Relaxed structures from a DFT study of these cases:
- HfCl4 adsorbed on a full inhibitor layer of butylphosphonic acid (bound by BuPO3H2 + OH* → PC4H10O3* + H2O; 4.5 per nm²) on hydroxylated monoclinic ZrO2(-111), with 4.5 bridging OH per nm²
- the reaction [C4H10O3P]H* + HfCl4 → [C4H10O3P]HfCl3* + HCl at a full inhibitor layer of butylphosphonic acid (bound by BuPO3H2 + OH* → PC4H10O3* + H2O; 4.5 per nm²) on hydroxylated monoclinic ZrO2(-111), with 4.5 bridging OH per nm²
- the reaction O-H* + HfCl4 → O-HfCl3* + HCl at a full inhibitor layer of butylphosphonic acid (bound by BuPO3H2 + OH* → PC4H10O3* + H2O; 4.5 per nm²) on hydroxylated monoclinic ZrO2(-111), with 4.5 bridging OH per nm²
- HfCl4 adsorbed on a full inhibitor layer of butylphosphonic acid (bound by BuPO3H2 + OH* → PC4H10O3* + H2O; 4.5 per nm²), less one molecule per cell, on hydroxylated monoclinic ZrO2(-111), with 4.5 bridging OH per nm²
- the reaction [C4H10O3P]H* + HfCl4 → [C4H10O3P]HfCl3* + HCl at a full inhibitor layer of butylphosphonic acid (bound by BuPO3H2 + OH* → PC4H10O3* + H2O; 4.5 per nm²), less one molecule per cell, on hydroxylated monoclinic ZrO2(-111), with 4.5 bridging OH per nm²
- the reaction O-H* + HfCl4 → O-HfCl3* + HCl at a full inhibitor layer of butylphosphonic acid (bound by BuPO3H2 + OH* → PC4H10O3* + H2O; 4.5 per nm²), less one molecule per cell, on hydroxylated monoclinic ZrO2(-111), with 4.5 bridging OH per nm²

They can include metastable forms and reference structures, such as a clean host or a free molecule. Learned potentials proposed many of the starting structures, and made any amorphous part.

A slab (C20H57O88P5Zr36), relaxed in r2SCAN+rVV10 with the first 45 atoms held:
206
Lattice="11.9703 0 0 -4.9808 11.1149 0 0 0 30" pbc="T T F"
H 0.136 2.003 6.001
H 6.455 5.707 6.001
H 0.808 9.414 6
H 7.439 2.711 6.131
H 1.79 6.416 6.131
H -3.862 10.115 6.135
O -0.314 2.757 6.399
O 6.005 6.461 6.4
O 0.357 10.167 6.4
O 7.946 3.331 6.665
O 2.297 7.037 6.664
O -3.355 10.739 6.665
O 10.665 0.424 7.316
O 5.014 4.129 7.315
O -0.636 7.834 7.316
O 4.149 0.677 7.63
O 8.146 0.699 7.563
Zr 9.684 2.355 7.648
O -1.501 4.382 7.631
O 2.496 4.404 7.561
Zr 4.033 6.059 7.648
O -3.155 8.109 7.562
O 4.819 8.087 7.63
Zr -1.617 9.764 7.648
Zr 3.741 2.632 8.046
Zr -1.91 6.337 8.046
Zr 4.411 10.042 8.046
Zr 6.226 0.108 8.101
Zr 0.575 3.813 8.1
Zr 6.894 7.518 8.101
O 1.751 2.014 8.175
O 8.07 5.719 8.178
O 2.42 9.424 8.178
Zr 0.501 0.4 8.405
Zr 6.821 4.106 8.405
Zr 1.17 7.811 8.405
O 5.89 2.14 8.743
O 0.24 5.845 8.743
O 6.559 9.55 8.743
O -0.659 2.231 9.026
O 5.661 5.936 9.027
O 0.01 9.641 9.027
O 8.57 3.07 9.241
O 2.919 6.775 9.241
O -2.731 10.48 9.241
O 3.813 3.04 9.991
O -1.843 6.728 9.985
O 4.469 10.442 9.978
O 6.686 0.201 10.317
O 1.027 3.902 10.318
O 7.351 7.604 10.315
O 0.236 0.314 10.538
O 6.568 4.024 10.549
O 0.913 7.721 10.54
Zr 5.541 2.049 10.882
Zr -0.104 5.748 10.881
Zr 6.213 9.451 10.866
O 4.245 0.471 10.991
O -1.406 4.167 11.042
O 4.906 7.87 11.011
Zr -0.27 2.339 11.15
Zr 0.409 9.745 11.121
Zr 8.622 3.55 11.25
Zr 6.058 6.055 11.157
Zr -2.674 10.965 11.236
Zr 2.972 7.25 11.262
O 9.748 1.737 11.439
O 4.109 5.441 11.448
O -1.534 9.156 11.431
Zr 8.44 0.149 11.584
Zr 2.804 3.859 11.594
Zr -2.837 7.569 11.586
O 1.804 1.882 11.812
O 8.128 5.583 11.859
O 2.448 9.274 11.868
O 7.305 2.004 12.114
O 1.663 5.681 12.092
O -3.973 9.395 12.066
O 5.133 10.254 12.438
O 4.529 2.879 12.505
O -1.116 6.613 12.475
O 0.484 10.299 13.137
O -0.161 2.829 13.195
O 6.148 6.57 13.171
O 8.951 3.697 13.446
O -2.301 11.113 13.406
O 3.298 7.37 13.462
O 8.069 0.063 13.701
O 2.466 3.742 13.731
O -3.181 7.507 13.701
O 0.166 0.191 13.85
Zr 1.501 1.733 13.922
Zr 7.868 5.509 13.978
Zr 2.194 9.179 14.009
O 6.549 3.923 14.215
O 0.896 7.592 14.15
Zr -3.621 9.539 14.242
Zr 7.689 2.083 14.287
Zr 2.043 5.758 14.297
Zr 5.201 10.761 14.443
Zr 4.594 3.413 14.524
Zr -1.107 7.066 14.518
O 0.103 5.122 14.65
Zr -1.323 3.643 14.697
Zr 5.027 7.383 14.72
O 6.466 8.93 14.679
Zr -0.554 10.961 14.675
O 5.794 1.479 14.777
O 9.712 1.666 14.775
O 4.115 5.396 14.873
O -1.6 9.114 14.921
O 3.27 1.728 15.134
O -2.372 5.487 15.095
O 3.945 9.181 15.089
O 6.848 6.266 15.712
O 0.987 9.889 15.717
O 0.584 1.976 15.862
H 3.296 1.562 16.146
O -3.509 10.719 16.106
H 0.576 9.13 16.164
O 7.986 2.834 16.425
O 1.949 6.124 16.382
O 10.989 0.034 16.48
P 0.437 0.621 16.625
O -0.36 7.232 16.585
O 4.821 3.344 16.755
O -1.548 3.49 16.842
O 5.103 7.391 16.927
P 6.354 6.562 17.145
P 0.801 6.55 17.296
H 9.982 0.837 17.356
O 3.858 1.08 17.415
H 6.843 1.997 17.373
P 9.152 2.86 17.431
H 5.549 4.555 17.403
H -0.361 4.727 17.632
H 8.602 6.879 17.618
H 7.727 8.394 17.663
P 4.764 2.219 17.818
H 2.063 8.396 17.836
O 6.085 5.243 17.924
O 9.43 1.422 17.974
C 7.696 7.357 18.015
O 6.227 1.708 18.092
O 0.254 5.314 18.124
C 0.694 0.948 18.367
H 1.772 1.062 18.509
H 3.294 4.67 18.459
H 8.677 4.85 18.477
C 1.528 7.677 18.473
H 0.224 1.917 18.568
H 2.188 3.364 18.807
C 8.692 3.827 18.859
H -0.372 8.616 18.852
H 2.31 7.14 19.017
H 1.256 10.408 19.049
H 7.662 3.583 19.124
H -4.39 10.031 19.091
H 6.039 10.865 19.089
C 3.049 3.91 19.206
C -4.865 10.995 19.295
C 4.243 2.965 19.366
C 0.554 8.411 19.396
C 7.682 7.27 19.541
H -2.165 7.033 19.659
H 5.102 3.512 19.77
H -1.309 3.693 19.79
H 7.441 6.248 19.85
H -2.69 8.69 19.821
H 6.888 7.907 19.943
C 1.123 9.736 19.902
H 3.236 9.228 19.999
H 4.027 2.143 20.055
C 9.606 3.722 20.086
C -2.933 7.664 20.12
H 0.289 7.76 20.237
H 1.847 5.3 20.295
H 9.566 1.608 20.505
C 2.652 4.593 20.513
H 0.378 10.209 20.551
H 9.49 4.647 20.661
C 2.443 9.603 20.651
C 0.3 0.244 20.764
H 0.009 1.29 20.901
H 3.499 5.183 20.883
H 1.362 0.187 21.029
C 9.282 2.541 20.997
H 2.771 10.573 21.032
H 8.195 2.49 21.136
H 1.347 3.022 21.219
H 2.356 8.919 21.5
H 5.392 10.618 21.494
C 2.175 3.629 21.592
C -2.861 7.534 21.635
H 6.687 9.431 21.561
C 6.458 10.489 21.695
H 2.965 2.947 21.914
H 8.874 6.514 21.953
H -1.863 7.776 22.005
H -3.569 8.202 22.129
H -0.927 2.767 22.252
C 9.96 2.666 22.354
H 1.825 4.164 22.476
H 6.636 10.737 22.744
H 9.602 3.55 22.888
H 9.766 1.794 22.982

A slab (C20H57O88P5Zr36), relaxed in r2SCAN+rVV10 with the first 45 atoms held:
206
Lattice="11.9703 0 0 -4.9808 11.1149 0 0 0 30" pbc="T T F"
H 0.136 2.003 6.001
H 6.455 5.707 6.001
H 0.808 9.414 6
H 7.439 2.711 6.131
H 1.79 6.416 6.131
H -3.862 10.115 6.135
O -0.314 2.757 6.399
O 6.005 6.461 6.4
O 0.357 10.167 6.4
O 7.946 3.331 6.665
O 2.297 7.037 6.664
O -3.355 10.739 6.665
O 10.665 0.424 7.316
O 5.014 4.129 7.315
O -0.636 7.834 7.316
O 4.149 0.677 7.63
O 8.146 0.699 7.563
Zr 9.684 2.355 7.648
O -1.501 4.382 7.631
O 2.496 4.404 7.561
Zr 4.033 6.059 7.648
O -3.155 8.109 7.562
O 4.819 8.087 7.63
Zr -1.617 9.764 7.648
Zr 3.741 2.632 8.046
Zr -1.91 6.337 8.046
Zr 4.411 10.042 8.046
Zr 6.226 0.108 8.101
Zr 0.575 3.813 8.1
Zr 6.894 7.518 8.101
O 1.751 2.014 8.175
O 8.07 5.719 8.178
O 2.42 9.424 8.178
Zr 0.501 0.4 8.405
Zr 6.821 4.106 8.405
Zr 1.17 7.811 8.405
O 5.89 2.14 8.743
O 0.24 5.845 8.743
O 6.559 9.55 8.743
O -0.659 2.231 9.026
O 5.661 5.936 9.027
O 0.01 9.641 9.027
O 8.57 3.07 9.241
O 2.919 6.775 9.241
O -2.731 10.48 9.241
O 3.813 3.039 9.986
O -1.845 6.73 9.988
O 4.471 10.437 9.977
O 6.683 0.196 10.32
O 1.026 3.904 10.314
O 7.352 7.606 10.317
O 0.235 0.307 10.537
O 6.568 4.029 10.547
O 0.913 7.724 10.541
Zr 5.54 2.048 10.876
Zr -0.105 5.754 10.883
Zr 6.218 9.448 10.865
O 4.247 0.466 11.004
O -1.406 4.17 11.03
O 4.907 7.868 11.011
Zr -0.276 2.338 11.136
Zr 0.406 9.747 11.145
Zr 8.622 3.559 11.243
Zr 6.059 6.057 11.163
Zr -2.671 10.956 11.24
Zr 2.971 7.251 11.26
O 9.746 1.737 11.431
O -1.537 9.152 11.427
O 4.111 5.441 11.45
Zr 8.441 0.146 11.577
Zr 2.799 3.865 11.582
Zr -2.836 7.565 11.596
O 1.8 1.877 11.797
O 8.129 5.591 11.862
O 2.448 9.271 11.868
O 7.31 2.006 12.092
O 1.663 5.687 12.087
O -3.971 9.391 12.078
O 5.136 10.248 12.436
O 4.515 2.874 12.488
O -1.111 6.615 12.487
O -0.174 2.825 13.178
O 6.159 6.588 13.179
O 0.461 10.248 13.181
O 8.961 3.705 13.425
O -2.294 11.11 13.426
O 3.302 7.359 13.467
O 8.068 0.058 13.687
O 2.464 3.746 13.706
O -3.172 7.509 13.716
O 0.162 0.185 13.847
Zr 1.48 1.731 13.888
Zr 7.876 5.506 13.986
Zr 2.192 9.172 14.008
O 6.528 3.938 14.112
Zr 7.683 2.097 14.245
O 0.902 7.577 14.182
Zr 2.047 5.746 14.3
Zr -3.614 9.538 14.256
Zr 5.195 10.757 14.431
Zr 4.606 3.412 14.49
Zr -1.097 7.064 14.541
O 5.794 1.473 14.7
Zr -1.328 3.634 14.691
O 0.112 5.1 14.653
Zr 5.03 7.38 14.724
O 6.475 8.931 14.709
O 9.699 1.658 14.756
Zr -0.557 10.961 14.763
O 4.126 5.373 14.882
O -1.6 9.108 14.973
O 3.233 1.768 15.109
O -2.356 5.481 15.095
O 3.955 9.179 15.087
O 6.86 6.243 15.735
O 1.063 9.896 15.737
O 0.568 2.006 15.833
H 3.187 1.601 16.07
O -3.521 10.758 16.113
O 7.974 3.094 16.235
H 0.684 9.165 16.249
O 1.966 6.092 16.387
O 10.973 0.073 16.488
P 0.417 0.662 16.614
O -0.359 7.151 16.632
O 4.927 3.133 16.74
O 10.418 3.417 16.839
O 5.056 7.311 16.923
O 4.244 0.682 17.084
H 9.84 0.856 17.201
P 6.316 6.501 17.155
P 9.044 2.9 17.301
P 0.791 6.416 17.306
H 5.608 4.435 17.406
H -0.393 4.568 17.539
H 6.936 1.061 17.629
O 9.124 1.376 17.697
P 4.908 1.909 17.677
H 7.603 8.379 17.682
H 8.529 6.895 17.827
O 6.073 5.166 17.922
O 0.266 5.11 18.031
C 7.571 7.361 18.091
O 6.349 1.548 18.227
H 1.987 8.236 18.151
C 0.714 1.015 18.356
H 1.776 0.814 18.534
H 0.551 2.088 18.503
H 8.697 4.809 18.6
C 1.469 7.398 18.634
C 8.689 3.741 18.836
H 3.108 2.815 18.884
H 10.755 0.452 19.126
H 2.254 6.794 19.103
H -0.34 8.446 19.148
H 6.919 10.252 19.102
C 4.112 2.486 19.175
H 7.68 3.49 19.163
C 11.802 0.208 19.311
H 4.652 3.395 19.464
H -1.23 3.512 19.496
C 7.376 7.375 19.607
C 0.457 7.894 19.658
C 9.731 3.423 19.912
H 6.439 7.888 19.856
H 7.27 6.348 19.97
H -2.496 7.55 20.019
H -3.333 9.082 19.983
H 3.511 0.604 20.05
H -0.02 7.033 20.144
H 9.614 2.383 20.231
H 1.504 9.679 20.227
C 4.055 1.509 20.345
C -3.426 8.044 20.324
H 5.069 1.185 20.603
C 1.096 8.786 20.715
C 0.144 0.476 20.777
H -2.246 5.387 20.77
H 0.192 1.559 20.943
H 1.138 0.085 21.023
C 9.623 4.352 21.115
H 1.949 8.264 21.162
H 2.369 2.443 21.29
H -0.751 9.705 21.369
H 10.095 0.346 21.547
H 5.956 9.918 21.496
C 3.387 2.144 21.561
H 8.622 4.269 21.553
H -0.285 4.171 21.745
C 6.086 10.983 21.699
H 3.918 3.069 21.811
C -3.564 7.994 21.839
C 0.11 9.188 21.8
C -1.288 4.058 22.167
H 8.39 6.96 22.193
H 7.479 8.467 22.168
H -0.265 8.307 22.329
H -2.736 8.503 22.334
H 10.593 3.034 22.539
H 0.561 9.854 22.537
H 2.83 0.296 22.556
C 3.355 1.229 22.776
H 6.355 11.094 22.752
H -1.369 4.733 23.021
H 4.366 0.965 23.093
H 2.85 1.703 23.619

A slab (C20H57O88P5Zr36), relaxed in r2SCAN+rVV10 with the first 45 atoms held:
206
Lattice="11.9703 0 0 -4.9808 11.1149 0 0 0 30" pbc="T T F"
H 0.136 2.003 6.001
H 6.455 5.707 6.001
H 0.808 9.414 6
H 7.439 2.711 6.131
H 1.79 6.416 6.131
H -3.862 10.115 6.135
O -0.314 2.757 6.399
O 6.005 6.461 6.4
O 0.357 10.167 6.4
O 7.946 3.331 6.665
O 2.297 7.037 6.664
O -3.355 10.739 6.665
O 10.665 0.424 7.316
O 5.014 4.129 7.315
O -0.636 7.834 7.316
O 4.149 0.677 7.63
O 8.146 0.699 7.563
Zr 9.684 2.355 7.648
O -1.501 4.382 7.631
O 2.496 4.404 7.561
Zr 4.033 6.059 7.648
O -3.155 8.109 7.562
O 4.819 8.087 7.63
Zr -1.617 9.764 7.648
Zr 3.741 2.632 8.046
Zr -1.91 6.337 8.046
Zr 4.411 10.042 8.046
Zr 6.226 0.108 8.101
Zr 0.575 3.813 8.1
Zr 6.894 7.518 8.101
O 1.751 2.014 8.175
O 8.07 5.719 8.178
O 2.42 9.424 8.178
Zr 0.501 0.4 8.405
Zr 6.821 4.106 8.405
Zr 1.17 7.811 8.405
O 5.89 2.14 8.743
O 0.24 5.845 8.743
O 6.559 9.55 8.743
O -0.659 2.231 9.026
O 5.661 5.936 9.027
O 0.01 9.641 9.027
O 8.57 3.07 9.241
O 2.919 6.775 9.241
O -2.731 10.48 9.241
O 3.817 3.04 9.987
O -1.846 6.729 9.987
O 4.469 10.435 9.979
O 6.685 0.199 10.323
O 1.026 3.906 10.312
O 7.352 7.603 10.318
O 0.234 0.305 10.537
O 6.571 4.028 10.549
O 0.912 7.726 10.54
Zr 5.542 2.049 10.879
Zr -0.106 5.753 10.882
Zr 6.215 9.448 10.867
O 4.248 0.469 11.002
O -1.412 4.171 11.024
O 4.908 7.868 11.015
Zr -0.276 2.337 11.129
Zr 0.406 9.749 11.147
Zr 6.06 6.057 11.163
Zr -2.669 10.954 11.234
Zr 8.623 3.554 11.25
Zr 2.969 7.255 11.261
O 9.743 1.734 11.432
O 4.111 5.446 11.447
O -1.537 9.149 11.425
Zr 8.439 0.144 11.581
Zr 2.802 3.872 11.579
Zr -2.835 7.562 11.596
O 1.808 1.879 11.783
O 8.128 5.583 11.873
O 2.444 9.273 11.873
O 7.305 2.006 12.111
O 1.665 5.69 12.081
O -3.972 9.387 12.077
O 5.128 10.24 12.441
O 4.534 2.893 12.494
O -1.115 6.613 12.484
O -0.172 2.837 13.15
O 6.157 6.574 13.187
O 0.46 10.262 13.181
O 8.958 3.69 13.447
O -2.292 11.105 13.408
O 3.301 7.363 13.47
O 8.069 0.059 13.695
O 2.461 3.749 13.695
O -3.173 7.51 13.715
O 0.153 0.185 13.815
Zr 1.486 1.727 13.861
Zr 7.879 5.506 13.997
Zr 2.184 9.174 14.017
O 6.554 3.929 14.226
O 0.898 7.576 14.166
Zr -3.617 9.545 14.243
Zr 7.691 2.082 14.267
Zr 2.047 5.749 14.295
Zr 5.199 10.755 14.437
Zr 4.597 3.41 14.503
Zr -1.102 7.062 14.539
O 0.109 5.11 14.64
O 5.787 1.48 14.736
Zr -1.298 3.622 14.696
Zr 5.028 7.381 14.726
O 6.479 8.94 14.72
O 9.703 1.653 14.782
Zr -0.567 10.962 14.764
O 4.127 5.376 14.874
O -1.62 9.114 14.974
O 3.224 1.776 15.091
O -2.354 5.474 15.094
O 3.955 9.18 15.089
O 0.464 2.09 15.721
O 1.029 9.878 15.727
O 6.882 6.273 15.759
O -3.48 10.899 16.047
H 3.201 1.571 16.055
H 0.652 9.147 16.241
O 7.98 2.865 16.408
O 1.958 6.073 16.382
O 11.023 0.075 16.501
P 0.426 0.759 16.554
O -0.343 7.185 16.613
O 4.78 3.162 16.769
O 10.399 3.501 16.859
O 5.024 7.288 16.914
O 4.121 0.706 17.116
H 6.961 1.958 17.243
P 6.283 6.479 17.166
H 9.986 0.826 17.337
P 0.801 6.455 17.304
P 9.134 2.852 17.429
H 5.493 4.425 17.39
H -0.41 4.64 17.58
P 4.872 1.904 17.668
O 9.398 1.399 17.933
O 6.371 1.536 17.927
O 6.027 5.124 17.889
H 7.507 8.353 17.866
H 8.453 6.877 17.98
H 1.707 1.872 18.147
O 0.252 5.182 18.068
H 2.235 8.118 18.062
C 0.76 1.33 18.21
C 7.472 7.312 18.206
H -0.008 2.085 18.401
C 1.522 7.47 18.582
H 8.646 4.775 18.689
H 0.028 9.005 18.766
C 8.695 3.711 18.933
H 3.259 2.702 19.249
H 7.69 3.402 19.229
H 2.125 6.805 19.21
H -3.3 10.782 19.209
C 0.799 0.306 19.335
C 4.304 2.385 19.303
H 2.058 10.583 19.261
H 6.909 10.769 19.286
C 0.541 8.287 19.417
H 4.885 3.286 19.54
H -1.249 3.667 19.696
C 7.164 7.218 19.702
H 3.229 9.358 19.73
H -0.234 7.631 19.827
H 6.211 7.716 19.914
H 7.029 6.167 19.977
C 9.707 3.448 20.051
C 2.373 9.937 20.083
H 3.828 0.492 20.232
H 5.531 0.907 20.273
H 9.685 2.385 20.305
H -2.747 7.361 20.29
H -3.599 8.884 20.319
C 4.526 1.324 20.381
C 8.266 7.824 20.56
C 1.237 9.033 20.554
C 0.84 1.02 20.683
H 1.662 1.743 20.672
H -0.075 1.611 20.79
H 2.725 10.577 20.895
H 9.477 5.343 21.022
H 0.488 9.629 21.084
C 9.438 4.284 21.293
H 1.619 8.307 21.281
H 8.417 4.094 21.646
C 4.379 1.887 21.792
H -3.066 10.625 21.808
C 0.992 0.091 21.875
H 3.371 2.292 21.93
H 5.066 2.735 21.904
H 7.153 10.497 21.929
C 8.001 7.648 22.048
H -0.514 4.209 22.07
H 7.917 6.591 22.309
H 7.064 8.13 22.338
C -1.533 4.004 22.406
H 10.396 2.958 22.719
H -3.171 8.082 22.653
H 5.695 0.473 22.777
H 1.018 0.648 22.814
H -0.98 11.106 22.78
C 4.672 0.848 22.867
H -1.726 4.623 23.284
H 4.554 1.262 23.869

A slab (C20Cl4H57HfO88P5Zr36), relaxed in r2SCAN+rVV10 with the first 45 atoms held:
211
Lattice="11.9703 0 0 -4.9808 11.1149 0 0 0 32.5" pbc="T T F"
H 0.136 2.003 6.001
H 6.455 5.707 6.001
H 0.808 9.414 6
H 7.439 2.711 6.131
H 1.79 6.416 6.131
H -3.862 10.115 6.135
O -0.314 2.757 6.399
O 6.005 6.461 6.4
O 0.357 10.167 6.4
O 7.946 3.331 6.665
O 2.297 7.037 6.664
O -3.355 10.739 6.665
O 10.665 0.424 7.316
O 5.014 4.129 7.315
O -0.636 7.834 7.316
O 4.149 0.677 7.63
O 8.146 0.699 7.563
Zr 9.684 2.355 7.648
O -1.501 4.382 7.631
O 2.496 4.404 7.561
Zr 4.033 6.059 7.648
O -3.155 8.109 7.562
O 4.819 8.087 7.63
Zr -1.617 9.764 7.648
Zr 3.741 2.632 8.046
Zr -1.91 6.337 8.046
Zr 4.411 10.042 8.046
Zr 6.226 0.108 8.101
Zr 0.575 3.813 8.1
Zr 6.894 7.518 8.101
O 1.751 2.014 8.175
O 8.07 5.719 8.178
O 2.42 9.424 8.178
Zr 0.501 0.4 8.405
Zr 6.821 4.106 8.405
Zr 1.17 7.811 8.405
O 5.89 2.14 8.743
O 0.24 5.845 8.743
O 6.559 9.55 8.743
O -0.659 2.231 9.026
O 5.661 5.936 9.027
O 0.01 9.641 9.027
O 8.57 3.07 9.241
O 2.919 6.775 9.241
O -2.731 10.48 9.241
O 3.802 3.028 9.994
O -1.852 6.691 9.982
O 4.464 10.428 9.974
O 6.674 0.191 10.311
O 1.029 3.897 10.345
O 7.339 7.602 10.301
O 0.238 0.312 10.54
O 6.561 4.017 10.543
O 0.917 7.721 10.536
Zr 6.219 9.444 10.848
Zr 5.534 2.048 10.882
Zr -0.1 5.754 10.898
O 4.255 0.465 11.048
O 4.911 7.87 11.033
O -1.395 4.165 11.119
Zr 6.05 6.046 11.146
Zr 0.396 9.743 11.14
Zr -0.251 2.326 11.173
Zr 8.618 3.535 11.24
Zr -2.676 10.958 11.248
Zr 2.975 7.253 11.261
O 9.745 1.724 11.419
O 4.106 5.444 11.432
O -1.554 9.163 11.382
Zr 8.425 0.148 11.566
Zr 2.807 3.855 11.613
Zr -2.842 7.575 11.567
O 1.839 1.852 11.837
O 8.11 5.578 11.842
O 2.43 9.274 11.873
O 7.288 1.978 12.107
O 1.703 5.711 12.108
O -3.988 9.397 12.06
O -1.094 6.728 12.423
O 5.138 10.261 12.416
O 4.539 2.909 12.5
O -0.138 2.7 13.213
O 6.085 6.498 13.195
O 0.429 10.171 13.211
O 8.868 3.632 13.39
O 3.326 7.455 13.543
O -2.312 11.047 13.469
O -3.241 7.487 13.645
O 8.113 0.046 13.687
O 2.45 3.687 13.74
O 0.193 0.139 13.931
Zr 7.823 5.464 13.947
Zr 1.593 1.683 13.98
Zr 2.122 9.193 14.028
O 0.028 5.118 14.211
Zr -3.64 9.463 14.245
Zr 7.684 2.07 14.303
O 6.508 3.915 14.274
Zr 1.986 5.716 14.343
O 0.935 7.558 14.372
Zr 5.228 10.78 14.366
Zr 4.554 3.32 14.539
Zr -1.129 7.043 14.494
Zr -1.352 3.661 14.564
O 6.318 8.925 14.621
O 5.79 1.472 14.708
Zr 5.013 7.295 14.743
O 9.783 1.662 14.773
Zr -0.537 10.939 14.834
O -2.392 5.447 14.935
O 4.046 5.355 14.898
O -1.619 9.041 14.881
O 3.333 1.667 15.195
O 3.811 9.286 15.448
O 7.064 6.486 15.686
O 1.271 10.069 15.751
O 0.769 1.699 16.01
O 8.142 3.152 16.251
O -3.676 10.328 16.264
O 1.523 5.193 16.374
O -0.608 6.567 16.516
O 5.977 11.105 16.532
O -0.72 4.01 16.58
H 2.764 2.195 16.678
P 0.528 0.408 16.782
O 4.963 3.381 16.848
O 5.089 7.088 16.9
H 10.415 0.707 16.956
O 8.09 0.799 16.987
P 0.104 5.298 16.966
P 6.505 6.576 17.118
Hf 2.761 9.866 17.126
H 10.589 2.971 17.33
H 6.108 4.452 17.286
P 8.489 2.224 17.402
Cl -1.195 10.37 17.418
O 2.695 2.605 17.594
O 10.043 2.16 17.677
O 6.593 5.171 17.785
Cl 2.033 7.752 17.866
H 7.2 8.637 17.972
P 4.055 3.193 18.053
H 8.501 7.44 18.076
C 7.43 7.601 18.236
H -0.037 10.468 18.194
H 3.184 5.344 18.367
C 0.535 0.716 18.564
H 0.369 1.795 18.632
C 0.085 5.278 18.764
H -1.447 6.78 18.774
Cl 4.547 9.776 18.845
H 11.586 0.232 18.914
H 5.108 1.396 18.895
H 6.755 2.72 18.926
C 7.838 2.754 18.969
H 8.096 3.816 19.026
C 3.761 4.663 19
O 4.685 2.247 19.142
H 0.229 4.243 19.092
H 4.741 5.125 19.139
H -2.049 5.157 19.062
H 0.928 5.864 19.126
H 2.597 0.828 19.193
Cl 1.315 10.754 19.185
C -1.234 5.848 19.304
H -3.108 10.371 19.428
C 1.681 0.328 19.49
H 5.914 7.288 19.743
C 7.008 7.296 19.682
H 8.674 0.974 19.924
H 7.354 6.293 19.955
C 8.383 1.993 20.191
H 10.393 2.766 20.172
H 2.097 4.056 20.254
C 3.116 4.437 20.37
H 7.147 9.299 20.399
H 2.63 6.526 20.59
H -3.341 8.373 20.597
H -0.901 8.275 20.658
C 7.537 8.316 20.676
C -1.197 6.134 20.804
H 0.598 7.376 20.769
C 1.362 0.711 20.93
H 7.565 1.888 20.91
C 9.554 2.687 20.873
H 3.672 3.673 20.92
H 1.159 1.789 20.979
H 9.269 3.713 21.133
C -0.43 7.409 21.133
C 3.1 5.73 21.178
H -2.225 6.229 21.172
H 0.44 0.217 21.254
H -0.765 5.278 21.336
H 4.135 6.055 21.337
H 3.428 0.86 21.567
C 2.506 0.356 21.87
H 10.244 0.904 21.887
H -2.28 10.396 21.856
C 9.992 1.941 22.125
C 7.131 7.993 22.106
H -0.396 7.591 22.209
H 6.043 7.976 22.202
H 1.355 5.267 22.376
H 7.509 7.014 22.414
C 2.396 5.567 22.516
H 10.867 2.402 22.588
H 7.517 8.735 22.807
H 2.285 0.644 22.899
H 9.191 1.921 22.867
H 2.882 4.8 23.124
H 2.398 6.498 23.084
